Relaxed point defects in CdIn4P4Se (R3m)

Each is one defect in a periodic cell, named by the atoms that it adds and removes. Nearby atoms may have rearranged, and its site needn't be the most stable one. Unless it was free, the lattice is the bulk crystal's, which may come from another functional.

Cd in place of one P atom (Cd8In28P27Se7, charge -3), loosely relaxed in r2SCAN+rVV10:
70
Lattice="-8.3561 -7.2366 0 2.089 -10.855 0 0 -2.4122 17.2062" pbc="T T T"
Cd -2.173 -10.932 0.043
Cd -6.293 -10.756 0.037
Cd -4.082 -7.257 0.022
P -2.079 -3.607 2.442
P -6.272 -18.088 2.504
P -4.179 -14.47 2.5
P -2.124 -10.878 2.547
P -6.277 -10.822 2.542
P -4.161 -7.234 2.525
P -0.003 -7.249 2.472
In -6.263 -15.679 3.321
In 0.004 -12.069 3.317
In -2.078 -8.451 3.323
In -4.151 -4.808 3.294
In -0.004 -4.845 3.292
In -4.203 -12.078 3.357
In -6.262 -8.419 3.352
P -0.004 -4.857 5.847
P -4.141 -4.795 5.847
P -6.265 -15.683 5.877
P -4.194 -12.067 5.91
P 0.002 -12.055 5.873
P -6.277 -8.429 5.902
P -2.117 -8.436 5.869
In -4.129 -16.855 6.699
In -6.274 -13.286 6.737
In -2.076 -13.255 6.729
In -4.188 -9.652 6.733
In -0.018 -9.634 6.697
In -2.084 -6.037 6.735
In -0.001 -2.453 6.697
P -4.158 -16.868 9.214
P -0.019 -9.63 9.211
P -0.015 -2.434 9.212
P -6.263 -13.269 9.278
P -2.09 -13.249 9.269
P -4.192 -9.661 9.277
P -2.093 -6.036 9.281
In -6.263 -18.09 10.128
In -4.162 -14.488 10.127
In -6.294 -10.851 10.126
In -2.068 -10.836 10.131
In 0.014 -7.25 10.133
In -4.195 -7.245 10.121
In -2.085 -3.614 10.119
Cd -6.29 -18.059 12.742
P -0.171 -14.529 12.665
P -4.106 -14.407 12.674
P -6.262 -10.92 12.671
P -2.111 -10.824 12.679
P -4.113 -7.396 12.67
P 0.066 -7.095 12.678
In -2.164 -15.862 13.4
In -4.153 -12.035 13.43
In -1.931 -8.422 13.398
In -0.089 -4.709 13.388
In -6.205 -15.602 13.5
In -0.03 -12.125 13.499
In -6.27 -8.503 13.514
Se -0.013 -4.768 16.049
Se -2.126 -15.72 16.054
Se -4.181 -12.055 16.081
Se -2.042 -8.438 16.055
Se -6.26 -15.559 16.207
Se -0.117 -12.129 16.203
Se -6.185 -8.501 16.211
Cd -2.082 -6.019 17.127
Cd -4.216 -16.908 17.184
Cd 2.072 -13.224 17.189
Cd 0.044 -9.678 17.151

Cd in place of one P atom (Cd8In28P27Se7, charge +2, atomic moments summing to 0.5 μB), relaxed in r2SCAN+rVV10:
70
Lattice="-8.3561 -7.2366 0 2.089 -10.855 0 0 -2.4122 17.2062" pbc="T T T"
Cd -2.126 -3.65 0.004
Cd -6.283 -18.082 2.424
P -4.216 -14.553 2.484
P -6.31 -10.921 2.466
P -2.248 -10.851 2.487
P -4.077 -7.163 2.467
P -0.076 -7.167 2.482
P -2.112 -3.53 2.504
In -5.997 -8.558 3.285
In -4.274 -12.139 3.366
In -2.089 -8.454 3.373
In -4.176 -4.791 3.375
In -0.067 -4.756 3.378
In -6.375 -15.345 3.498
In -0.318 -12.065 3.476
P -6.298 -8.428 5.826
P -4.209 -12.066 5.909
P -2.122 -8.429 5.913
P -4.188 -4.802 5.912
P -0.021 -4.82 5.911
P -6.298 -15.675 5.974
P -0.029 -12.042 5.966
In -4.165 -16.892 6.717
In -4.204 -9.65 6.72
In -2.103 -6.021 6.743
In 0.001 -2.415 6.718
In -2.127 -13.266 6.774
In -6.286 -13.237 6.777
In -0.052 -9.63 6.777
P -4.185 -16.894 9.272
P -6.274 -13.266 9.316
P -2.098 -13.267 9.314
P -0.011 -9.651 9.317
P -4.188 -9.649 9.278
P -2.091 -6.02 9.29
P 0.004 -2.41 9.273
In -6.265 -18.101 10.101
In -4.178 -14.49 10.105
In -6.265 -10.854 10.113
In -2.095 -10.857 10.119
In -4.171 -7.238 10.086
In -0.005 -7.24 10.104
In -2.078 -3.613 10.106
P -4.144 -7.234 12.647
P -6.254 -18.107 12.672
P -4.163 -14.482 12.666
P -6.254 -10.858 12.678
P -2.08 -10.859 12.688
P 0.016 -7.254 12.661
P -2.071 -3.616 12.68
In -6.24 -15.695 13.434
In -2.067 -15.689 13.446
In -6.223 -8.438 13.411
In 0.021 -4.852 13.424
In -4.161 -12.077 13.456
In 0.018 -12.068 13.472
In -2.064 -8.45 13.461
Se -6.092 -8.398 16.049
Se -6.243 -15.698 16.051
Se -2.081 -15.711 16.069
Se -4.127 -12.088 16.076
Se 0.026 -12.076 16.139
Se -2.028 -8.445 16.076
Se 0.022 -4.97 16.066
Cd -8.197 -9.719 16.646
Cd -4.187 -16.861 17.188
Cd -6.179 -13.312 17.175
Cd -2.067 -13.34 17.194
Cd -4.059 -9.706 17.181
Cd 0.058 -9.633 17.187

Cd in place of one P atom (Cd8In28P27Se7, charge -2, atomic moments summing to 0.5 μB), loosely relaxed in r2SCAN+rVV10:
70
Lattice="-8.3561 -7.2366 0 2.089 -10.855 0 0 -2.4122 17.2062" pbc="T T T"
Cd -4.155 -14.516 0.019
Cd -2.129 -10.912 0.016
Cd -4.08 -7.247 0.01
Cd -6.264 -10.692 0.055
P -6.277 -18.083 2.491
P -4.166 -14.476 2.531
P -2.115 -10.867 2.518
P -0.009 -7.262 2.495
P -4.161 -7.232 2.511
P -2.08 -3.612 2.456
P -6.271 -10.819 2.55
In -6.26 -15.681 3.33
In -4.19 -12.071 3.347
In -0.002 -12.066 3.308
In -2.089 -8.455 3.331
In -6.262 -8.41 3.337
In -4.143 -4.82 3.32
In 0 -4.849 3.277
P 0.001 -4.873 5.832
P -6.266 -15.688 5.886
P -4.187 -12.072 5.905
P -0.009 -12.065 5.868
P -6.278 -8.431 5.885
P -2.118 -8.444 5.879
P -4.142 -4.814 5.875
In -0.001 -2.465 6.637
In -4.139 -16.87 6.703
In -6.267 -13.285 6.732
In -2.083 -13.272 6.736
In -4.195 -9.658 6.718
In -0.018 -9.646 6.689
In -2.07 -6.045 6.739
P -4.188 -16.914 9.228
P -0.029 -9.66 9.215
P -0.021 -2.508 9.153
P -6.271 -13.28 9.285
P -2.121 -13.289 9.291
P -4.208 -9.663 9.263
P -2.078 -6.06 9.292
In -6.299 -18.206 10.025
In -4.203 -14.533 10.137
In -6.293 -10.86 10.125
In -2.098 -10.859 10.096
In -4.189 -7.252 10.103
In 0.027 -7.283 10.146
In -2.095 -3.635 10.104
Cd -6.256 -18.085 12.646
P -2.247 -10.805 12.647
P -4.201 -14.499 12.701
P -0.082 -14.409 12.661
P -6.285 -10.811 12.682
P -4.035 -7.254 12.654
P 0.101 -7.135 12.707
In -2.096 -15.715 13.413
In -4.26 -12.096 13.424
In -0.148 -11.957 13.444
In -1.948 -8.409 13.418
In -0.058 -4.713 13.412
In -6.146 -8.357 13.506
In -6.266 -15.686 13.723
Se -2.102 -15.708 16.058
Se -4.159 -12.051 16.064
Se -0.073 -12.109 16.121
Se -2.028 -8.44 16.058
Se -0.006 -4.778 16.058
Se -6.183 -8.488 16.175
Se -6.246 -15.563 16.339
Cd -2.073 -6.025 17.148
Cd -6.273 -20.461 17.178
Cd 0.02 -9.71 17.192

Cd in place of one In atom (Cd8In27P28Se7, charge -1), relaxed in r2SCAN+rVV10:
70
Lattice="-8.3561 -7.2366 0 2.089 -10.855 0 0 -2.4122 17.2062" pbc="T T T"
Cd -4.211 -14.457 -0.001
Cd 0.021 -7.222 -0.002
P -6.272 -18.084 2.494
P -4.176 -14.474 2.508
P -2.096 -10.855 2.495
P -6.271 -10.845 2.507
P -4.181 -7.235 2.498
P -0.01 -7.239 2.508
P -2.089 -3.615 2.493
In -6.264 -15.678 3.324
In -4.179 -12.064 3.323
In 0.004 -12.061 3.317
In -6.266 -8.439 3.324
In -2.089 -8.45 3.326
In -4.168 -4.826 3.322
In 0.006 -4.828 3.32
P -6.272 -15.676 5.891
P -4.183 -12.059 5.891
P -0.001 -12.056 5.885
P -6.272 -8.435 5.893
P -2.095 -8.442 5.894
P -4.183 -4.821 5.889
P -0.002 -4.824 5.888
In -4.177 -16.883 6.728
In -6.264 -13.27 6.726
In -2.083 -13.266 6.715
In -4.178 -9.651 6.723
In 0.004 -9.649 6.726
In -2.087 -6.031 6.716
In 0.003 -2.417 6.717
P -4.189 -16.879 9.287
P -6.272 -13.272 9.285
P -2.089 -13.26 9.272
P -4.182 -9.648 9.284
P 0.004 -9.642 9.283
P -2.101 -6.03 9.273
P -0.001 -2.418 9.274
In -6.266 -18.107 10.135
In -4.165 -14.468 10.137
In -6.264 -10.866 10.116
In -2.078 -10.853 10.113
In -4.184 -7.236 10.115
In -0.008 -7.231 10.137
In -2.088 -3.621 10.108
P -6.273 -18.096 12.672
P -4.176 -14.468 12.674
P -6.26 -10.87 12.679
P -2.081 -10.833 12.676
P -4.204 -7.237 12.677
P -0.005 -7.231 12.674
P -2.092 -3.617 12.67
Cd -6.265 -15.684 13.46
In -2.101 -15.668 13.454
In -4.147 -12.082 13.454
In 0.023 -12.06 13.453
In -6.297 -8.456 13.455
In -2.081 -8.411 13.454
In -0.002 -4.845 13.453
Se -6.274 -15.679 16.114
Se -2.094 -15.689 16.082
Se -4.187 -12.057 16.082
Se -0.014 -12.055 16.081
Se -6.267 -8.435 16.083
Se -2.091 -8.445 16.081
Se 0.005 -4.816 16.081
Cd -6.268 -13.299 17.202
Cd -2.097 -13.275 17.189
Cd 2.084 -13.259 17.188
Cd -4.18 -9.648 17.193
Cd -2.083 -6.031 17.187

In in place of one Se atom (Cd7In29P28Se6, charge +1), loosely relaxed in r2SCAN+rVV10:
70
Lattice="-8.3561 -7.2366 0 2.089 -10.855 0 0 -2.4122 17.2062" pbc="T T T"
Cd -3.767 -14.638 0.122
Cd -6.483 -10.736 0.267
Cd -0.287 -7.106 0.294
P -6.286 -18.106 2.474
P -4.209 -14.474 2.537
P -2.098 -10.844 2.466
P -4.216 -7.256 2.457
P -2.117 -3.626 2.47
P -6.305 -10.839 2.698
P -0.068 -7.252 2.716
In -6.288 -15.728 3.338
In -4.157 -12.051 3.33
In -0.014 -12.07 3.302
In -4.167 -4.86 3.326
In -2.178 -8.483 3.396
In -6.285 -8.398 3.385
In -0.062 -4.817 3.418
P -6.267 -15.698 5.891
P -4.171 -12.079 5.886
P 0.005 -12.061 5.851
P -2.133 -8.464 5.936
P -6.276 -8.443 5.924
P -4.177 -4.835 5.88
P -0.032 -4.839 5.946
In -4.166 -16.891 6.714
In -6.267 -13.284 6.687
In -2.063 -13.273 6.68
In -4.199 -9.686 6.741
In -0.009 -9.662 6.693
In -2.105 -6.056 6.746
In -0.008 -2.426 6.703
P -6.254 -13.3 9.245
P -2.043 -13.286 9.232
P 0.019 -2.46 9.248
P -4.147 -16.911 9.257
P -4.171 -9.687 9.294
P 0.004 -9.681 9.252
P -2.073 -6.062 9.304
In -6.244 -18.138 9.995
In -4.131 -14.489 10.002
In -6.25 -10.903 10.08
In -2.068 -10.896 10.086
In -4.157 -7.276 10.09
In 0.036 -7.282 10.088
In -2.059 -3.645 10.09
P -6.214 -18.179 12.531
P -4.089 -14.507 12.54
P -6.228 -10.918 12.65
P -2.06 -10.915 12.664
P -4.124 -7.288 12.661
P 0.1 -7.329 12.662
P -2.025 -3.648 12.668
In -6.069 -15.814 13.397
In -2.033 -15.718 13.386
In -4.145 -12.145 13.428
In 0.071 -12.079 13.426
In -6.227 -8.499 13.382
In -2.012 -8.498 13.42
In 0.055 -4.914 13.408
Se -2.088 -15.539 16.03
Se -6.34 -8.418 16.026
In -6.395 -15.679 16.111
Se -4.339 -12.259 16.07
Se 0.062 -11.81 16.07
Se -2.219 -8.486 16.065
Se -0.049 -4.828 16.052
Cd 2.014 -13.245 17.185
Cd -2.043 -13.095 17.17
Cd -4.323 -9.805 17.152
Cd -2.144 -6.049 17.168

In in place of one Se atom (Cd7In29P28Se6, charge +3), relaxed in r2SCAN+rVV10:
70
Lattice="-8.3561 -7.2366 0 2.089 -10.855 0 0 -2.4122 17.2062" pbc="T T T"
Cd 2.044 -10.879 0.004
Cd -3.709 -14.754 0.056
Cd -6.279 -10.366 0.068
Cd -0.426 -7.435 0.06
In -6.239 -13.276 0.787
P -4.183 -7.241 2.443
P -6.269 -18.133 2.483
P -4.202 -14.462 2.507
P -6.27 -10.878 2.522
P -2.05 -10.829 2.478
P 0.026 -7.211 2.519
P -2.127 -3.601 2.48
In -6.262 -15.773 3.376
In 0.003 -12.068 3.36
In -4.091 -12.019 3.367
In -6.248 -8.398 3.364
In -2.126 -8.448 3.355
In -4.137 -4.872 3.36
In -0.072 -4.777 3.386
P -6.268 -15.684 5.899
P -4.175 -12.058 5.892
P -0.004 -12.059 5.894
P -6.267 -8.453 5.893
P -2.083 -8.428 5.886
P -4.194 -4.825 5.891
P -0.003 -4.824 5.907
In -4.177 -16.9 6.712
In -6.258 -13.272 6.692
In -2.081 -13.27 6.703
In 0.002 -9.655 6.704
In -4.162 -9.648 6.697
In -2.092 -6.026 6.709
In -0.004 -2.413 6.704
P -4.174 -9.651 9.246
P -4.178 -16.887 9.266
P -6.268 -13.27 9.252
P -2.083 -13.267 9.256
P -0.001 -9.648 9.261
P -2.099 -6.025 9.26
P 0.002 -2.424 9.256
In -6.262 -18.109 10.03
In -4.163 -14.471 10.036
In -6.252 -10.862 10.039
In -2.085 -10.858 10.043
In -4.173 -7.251 10.046
In -0.004 -7.235 10.036
In -2.083 -3.62 10.059
P -6.271 -18.127 12.632
P -4.141 -14.462 12.639
P -2.102 -10.864 12.616
P -6.269 -10.841 12.611
P -4.163 -7.247 12.619
P -0.028 -7.215 12.646
P -2.092 -3.616 12.629
In -6.259 -15.684 13.054
In -2.058 -15.716 13.402
In -0.027 -12.069 13.39
In -4.194 -12.046 13.394
In -2.09 -8.48 13.403
In -6.233 -8.441 13.391
In 0.017 -4.794 13.392
Se -2.071 -15.614 16.027
Se -4.134 -12.093 16.022
Se 0.034 -12.052 16.019
Se -6.332 -8.499 16.019
Se -2.155 -8.397 16.032
Se -0.048 -4.83 16.021
Cd -4.218 -9.68 17.141
Cd -2.042 -13.237 17.201
Cd -2.103 -6.009 17.2

In in place of one Se atom (Cd7In29P28Se6, charge -1), loosely relaxed in r2SCAN+rVV10:
70
Lattice="-8.3561 -7.2366 0 2.089 -10.855 0 0 -2.4122 17.2062" pbc="T T T"
Cd -3.873 -14.487 0.133
Cd -0.018 -6.504 0.131
Cd -6.845 -11.146 0.186
P -2.049 -10.861 2.443
P -6.237 -18.088 2.458
P -4.152 -7.297 2.469
P -2.026 -3.663 2.481
P -4.064 -14.523 2.618
P -6.259 -10.859 2.604
P 0.005 -7.244 2.554
In -6.223 -15.686 3.3
In -4.123 -12.08 3.289
In 0.043 -12.084 3.255
In -2.064 -8.484 3.338
In -6.247 -8.438 3.34
In -4.075 -4.897 3.345
In 0.04 -4.864 3.434
P 0.029 -12.062 5.831
P -6.26 -15.685 5.877
P -4.15 -12.059 5.871
P -2.092 -8.452 5.906
P -6.259 -8.44 5.902
P -4.138 -4.846 5.904
P 0.001 -4.841 5.966
In -4.157 -16.884 6.698
In -6.228 -13.276 6.707
In -2.045 -13.27 6.669
In -4.169 -9.665 6.729
In 0.011 -9.666 6.699
In 0.013 -2.419 6.706
In -2.079 -6.056 6.76
P -4.183 -16.887 9.249
P -2.063 -13.251 9.228
P -6.266 -13.275 9.265
P -4.184 -9.654 9.295
P -0.016 -9.662 9.266
P -2.118 -6.02 9.302
P 0.008 -2.436 9.258
In -4.14 -14.468 10.041
In -6.264 -18.119 10.054
In -6.26 -10.876 10.122
In -2.094 -10.87 10.133
In -4.195 -7.241 10.118
In -0.017 -7.24 10.067
In -2.084 -3.6 10.117
P -6.283 -18.1 12.581
P -4.191 -14.485 12.564
P -0.073 -7.228 12.603
P -0.021 -14.43 12.683
P -6.288 -10.863 12.687
P -2.133 -10.879 12.708
P -4.212 -7.228 12.677
In -6.32 -15.669 13.405
In -2.114 -15.662 13.463
In -4.217 -12.133 13.503
In 0.019 -12.014 13.518
In -2.118 -8.452 13.479
In -6.304 -8.438 13.477
In -0.031 -4.841 13.465
In -5.905 -15.833 16.05
Se -1.919 -15.508 16.072
Se -4.44 -12.488 16.115
Se 0.058 -11.586 16.125
Se -6.186 -8.464 16.095
Se -2.34 -8.549 16.089
Se -0.097 -4.671 16.077
Cd 2.024 -13.068 17.147
Cd -1.991 -13.044 17.127
Cd -4.347 -10.037 17.172
Cd -2.103 -6.108 17.158

In in place of one Se atom (Cd7In29P28Se6, charge -3), loosely relaxed in r2SCAN+rVV10:
70
Lattice="-8.3561 -7.2366 0 2.089 -10.855 0 0 -2.4122 17.2062" pbc="T T T"
Cd -0.099 -6.782 0.109
Cd -4.137 -13.931 0.153
P -6.277 -10.935 2.341
P -6.275 -18.107 2.413
P -2.134 -10.922 2.484
P -4.192 -7.308 2.472
P -2.047 -3.662 2.478
P -4.118 -14.509 2.615
P -0.074 -7.277 2.596
In 0.006 -12.087 3.248
In -6.295 -8.542 3.225
In -6.27 -15.702 3.255
In -2.13 -8.524 3.34
In -4.12 -4.895 3.292
In 0.056 -4.852 3.342
In -4.231 -12.082 3.356
P 0.021 -12.059 5.833
P -6.27 -8.461 5.83
P -6.271 -15.694 5.855
P -4.179 -12.057 5.924
P -2.113 -8.472 5.919
P -4.151 -4.841 5.874
P 0.008 -4.833 5.907
In -4.165 -16.904 6.669
In -6.257 -13.291 6.721
In -2.053 -13.272 6.675
In 0.008 -9.661 6.713
In -2.076 -6.047 6.722
In 0.015 -2.418 6.7
In -4.199 -9.655 6.753
P -4.191 -16.883 9.231
P -2.056 -13.238 9.236
P 0.019 -2.41 9.249
P -6.264 -13.261 9.277
P -4.189 -9.637 9.309
P 0.013 -9.644 9.269
P -2.097 -6.004 9.275
In -4.14 -14.467 10.066
In -6.268 -10.855 10.149
In -2.072 -10.837 10.127
In -4.188 -7.209 10.112
In -0.004 -7.227 10.109
In -2.06 -3.588 10.12
In -6.252 -18.11 10.17
P -4.142 -14.37 12.59
P -0.022 -7.144 12.637
P -6.255 -17.884 12.698
P 0.02 -14.354 12.679
P -6.264 -10.792 12.696
P -2.058 -10.766 12.686
P -4.201 -7.169 12.659
In -2.084 -15.591 13.442
In -4.126 -11.996 13.503
In -6.317 -8.362 13.526
In -2.08 -8.349 13.492
In -0.015 -4.766 13.524
In 0.071 -11.937 13.552
In -6.239 -15.281 13.833
In -6.274 -17.058 15.895
Se -1.89 -15.805 16.032
Se -4.383 -12.341 16.075
Se -2.329 -8.481 16.085
Se -6.168 -8.417 16.144
Se 0.233 -4.858 16.116
Se -0.213 -12.06 16.17
Cd -6.337 -14.321 16.998
Cd -2.22 -13.427 17.149
Cd 2.043 -13.225 17.056
Cd -4.293 -9.964 17.156
Cd -1.855 -6.062 17.161

In in place of one Se atom (Cd7In29P28Se6, charge +2, atomic moments summing to 0.5 μB), relaxed in r2SCAN+rVV10:
70
Lattice="-8.3561 -7.2366 0 2.089 -10.855 0 0 -2.4122 17.2062" pbc="T T T"
Cd -3.715 -14.746 -0.001
Cd -6.267 -10.358 0.013
Cd -0.444 -7.456 0.014
In -6.254 -13.277 0.696
P -4.19 -7.244 2.432
P -6.28 -18.134 2.477
P -4.194 -14.465 2.467
P -6.273 -10.878 2.481
P -2.057 -10.834 2.47
P 0.014 -7.216 2.483
P -2.125 -3.606 2.468
In -6.263 -15.76 3.343
In -4.105 -12.028 3.345
In -6.257 -8.409 3.347
In -2.13 -8.45 3.339
In -4.141 -4.871 3.348
In -0.005 -12.074 3.358
In -0.065 -4.785 3.367
P -6.268 -15.68 5.872
P -4.18 -12.061 5.874
P -0.012 -12.064 5.896
P -6.269 -8.455 5.879
P -2.08 -8.43 5.873
P -4.188 -4.827 5.887
P -0.004 -4.814 5.897
In -4.178 -16.899 6.703
In -6.263 -13.272 6.695
In -2.094 -13.275 6.723
In 0.007 -9.655 6.703
In -4.162 -9.649 6.694
In -2.082 -6.032 6.724
In -0.004 -2.402 6.727
P -6.269 -13.266 9.245
P -4.172 -9.648 9.241
P -4.172 -16.888 9.251
P -2.114 -13.284 9.275
P -0.002 -9.651 9.253
P -2.064 -6.036 9.277
P 0.001 -2.387 9.278
In -6.259 -10.856 10.045
In -2.082 -3.617 10.047
In -6.258 -18.058 10.096
In -4.204 -14.496 10.096
In -2.083 -10.865 10.051
In 0.038 -7.26 10.098
In -4.163 -7.24 10.052
P -6.266 -10.854 12.61
P -2.086 -10.853 12.616
P -4.179 -7.229 12.618
P -2.082 -3.611 12.61
P -6.259 -18.026 12.67
P -4.227 -14.5 12.672
P 0.051 -7.274 12.678
In -2.091 -15.661 13.347
In -4.165 -12.079 13.343
In 0.034 -12.053 13.34
In -6.276 -8.443 13.347
In 0.005 -4.85 13.34
In -2.076 -8.435 13.354
In -6.252 -15.682 13.809
Se -2.044 -15.624 15.999
Se -4.115 -12.081 15.998
Se 0.019 -12.078 15.995
Se -6.331 -8.513 16.001
Se -2.162 -8.393 16.009
Se -0.045 -4.812 15.995
Cd -4.215 -9.675 17.129
Cd -2.056 -13.264 17.189
Cd 2.04 -13.279 17.199
Cd -2.076 -6.014 17.184

In in place of one P atom (Cd7In29P27Se7, charge -2), loosely relaxed in r2SCAN+rVV10:
70
Lattice="-8.3561 -7.2366 0 2.089 -10.855 0 0 -2.4122 17.2062" pbc="T T T"
Cd -2.159 -10.919 0.044
Cd -6.287 -10.772 0.038
Cd -4.099 -7.257 0.026
P -6.272 -18.087 2.505
P -4.179 -14.47 2.5
P -2.116 -10.871 2.542
P -6.275 -10.831 2.539
P -4.167 -7.234 2.524
P -0.003 -7.247 2.48
P -2.081 -3.61 2.461
In -6.262 -15.678 3.32
In -4.196 -12.075 3.35
In 0.004 -12.068 3.317
In -6.262 -8.425 3.343
In -2.081 -8.448 3.323
In -4.157 -4.812 3.3
In -0.002 -4.842 3.299
P -6.267 -15.678 5.877
P -4.19 -12.066 5.906
P 0.001 -12.058 5.875
P -6.273 -8.432 5.896
P -2.112 -8.436 5.873
P -0.004 -4.85 5.856
P -4.151 -4.801 5.855
In -4.14 -16.862 6.686
In -6.27 -13.28 6.73
In -2.078 -13.259 6.723
In -4.184 -9.653 6.725
In -0.014 -9.638 6.686
In -2.085 -6.034 6.726
In 0.002 -2.446 6.686
P -4.154 -16.868 9.212
P -0.023 -9.63 9.21
P -0.009 -2.441 9.212
P -6.266 -13.269 9.279
P -2.09 -13.256 9.272
P -4.189 -9.657 9.275
P -2.092 -6.033 9.278
In -6.262 -18.095 10.046
In -4.167 -14.486 10.117
In -6.283 -10.854 10.119
In -2.073 -10.844 10.116
In -4.188 -7.244 10.109
In 0.01 -7.248 10.119
In -2.084 -3.616 10.112
In -6.281 -18.075 12.722
P -0.134 -14.521 12.667
P -4.117 -14.42 12.672
P -6.26 -10.915 12.674
P -2.131 -10.824 12.671
P -4.109 -7.345 12.666
P 0.036 -7.115 12.674
In -2.143 -15.815 13.431
In -1.965 -8.428 13.429
In -0.068 -4.729 13.424
In -6.227 -15.556 13.518
In -0.094 -12.131 13.516
In -4.161 -12.049 13.452
In -6.197 -8.519 13.527
Se -2.117 -15.712 16.068
Se -4.18 -12.058 16.087
Se -2.052 -8.439 16.067
Se -0.013 -4.783 16.064
Se -6.263 -15.576 16.187
Se -0.1 -12.119 16.184
Se -6.195 -8.494 16.19
Cd -4.207 -16.904 17.19
Cd 2.076 -13.236 17.195
Cd 0.032 -9.671 17.168
Cd -2.085 -6.024 17.155

In in place of one P atom (Cd7In29P27Se7, charge -1, atomic moments summing to 0.6 μB), loosely relaxed in r2SCAN+rVV10:
70
Lattice="-8.3561 -7.2366 0 2.089 -10.855 0 0 -2.4122 17.2062" pbc="T T T"
Cd -4.162 -14.508 0.009
Cd -2.149 -10.909 0.035
Cd -4.094 -7.259 0.024
Cd 0.01 -7.265 -0.001
Cd -6.274 -10.731 0.058
P -6.273 -18.086 2.503
P -4.172 -14.471 2.516
P -2.111 -10.863 2.529
P -6.273 -10.83 2.547
P -0.008 -7.252 2.501
P -4.167 -7.234 2.516
P -2.084 -3.614 2.47
In -6.259 -15.679 3.322
In -4.187 -12.071 3.345
In 0 -12.068 3.309
In -6.26 -8.422 3.336
In -2.088 -8.449 3.331
In -4.156 -4.819 3.312
In -0.002 -4.843 3.293
P -0.004 -4.856 5.847
P -6.267 -15.679 5.88
P -4.185 -12.067 5.903
P -0.007 -12.063 5.868
P -6.273 -8.435 5.886
P -2.114 -8.436 5.88
P -4.154 -4.81 5.869
In 0.001 -2.45 6.642
In -4.148 -16.872 6.68
In -6.268 -13.277 6.717
In -2.082 -13.268 6.721
In -4.186 -9.655 6.713
In -0.015 -9.643 6.669
In -2.079 -6.034 6.725
P -4.169 -16.896 9.215
P -0.034 -9.642 9.203
P -0.006 -2.479 9.169
P -6.268 -13.272 9.275
P -2.109 -13.278 9.282
P -4.192 -9.654 9.267
P -2.079 -6.038 9.284
In -6.289 -18.153 9.962
In -4.191 -14.515 10.105
In -6.277 -10.856 10.107
In -2.087 -10.858 10.089
In 0.021 -7.263 10.112
In -4.178 -7.244 10.093
In -2.083 -3.617 10.092
In -6.25 -18.103 12.652
P -4.183 -14.511 12.678
P -0.053 -14.428 12.661
P -6.269 -10.853 12.672
P -2.214 -10.832 12.652
P -4.057 -7.254 12.653
P 0.041 -7.149 12.683
In -2.084 -15.718 13.444
In -1.991 -8.434 13.448
In -4.236 -12.112 13.451
In -0.185 -12.026 13.539
In -6.107 -8.438 13.539
In -0.039 -4.737 13.451
In -6.292 -15.585 13.672
Se -2.099 -15.699 16.067
Se -4.173 -12.061 16.074
Se -2.048 -8.442 16.069
Se -0.012 -4.794 16.074
Se -0.068 -12.103 16.163
Se -6.189 -8.489 16.178
Se -6.254 -15.585 16.27
Cd -6.262 -20.482 17.2
Cd -2.086 -6.03 17.171

In in place of one Cd atom (Cd6In29P28Se7, charge +1), relaxed in r2SCAN+rVV10:
70
Lattice="-8.3561 -7.2366 0 2.089 -10.855 0 0 -2.4122 17.2062" pbc="T T T"
Cd -4.203 -14.439 0.016
Cd -6.229 -10.863 0.011
Cd -2.119 -10.886 0.015
Cd -4.15 -7.252 0.022
Cd -0.009 -7.2 0.019
Cd -2.126 -3.626 0.02
P -6.273 -18.091 2.477
P -4.177 -14.471 2.508
P -6.277 -10.864 2.503
P -2.104 -10.851 2.508
P -4.18 -7.232 2.512
P -0.014 -7.236 2.51
P -2.092 -3.624 2.511
In -6.266 -15.651 3.325
In -4.181 -12.065 3.34
In -0.029 -12.078 3.324
In -6.239 -8.467 3.323
In -2.09 -8.448 3.342
In -4.174 -4.827 3.341
In 0 -4.831 3.341
P -6.272 -15.687 5.883
P -4.182 -12.06 5.897
P 0.005 -12.052 5.883
P -6.279 -8.437 5.883
P -2.096 -8.44 5.899
P -4.178 -4.819 5.897
P -0.004 -4.828 5.898
In -4.171 -16.886 6.709
In -6.263 -13.276 6.709
In -2.081 -13.263 6.709
In -4.181 -9.651 6.71
In -0.001 -9.647 6.716
In -2.087 -6.034 6.721
In 0.003 -2.419 6.71
P -4.179 -16.886 9.275
P -6.269 -13.271 9.274
P -2.086 -13.265 9.276
P -4.18 -9.65 9.278
P -0.001 -9.645 9.283
P -2.092 -6.034 9.287
P -0.001 -2.413 9.277
In -6.262 -18.095 10.089
In -4.17 -14.476 10.086
In -6.261 -10.863 10.087
In -2.082 -10.859 10.096
In -4.178 -7.245 10.099
In 0.007 -7.236 10.104
In -2.083 -3.623 10.09
P -6.267 -18.081 12.667
P -4.175 -14.472 12.659
P -6.262 -10.857 12.665
P -2.081 -10.854 12.675
P -4.188 -7.243 12.677
P -0.002 -7.226 12.682
P -2.098 -3.619 12.669
In 0.018 -12.069 13.446
In -6.276 -8.453 13.448
In 0.005 -4.81 13.449
In -6.257 -15.671 13.46
In -2.091 -15.688 13.463
In -4.164 -12.068 13.459
In -2.084 -8.445 13.464
Se -6.285 -15.67 16.077
Se -2.104 -15.691 16.079
Se -4.17 -12.052 16.076
Se 0.01 -12.069 16.109
Se -6.295 -8.454 16.111
Se -2.097 -8.435 16.081
Se -0.004 -4.797 16.11
In 2.082 -13.264 17.177
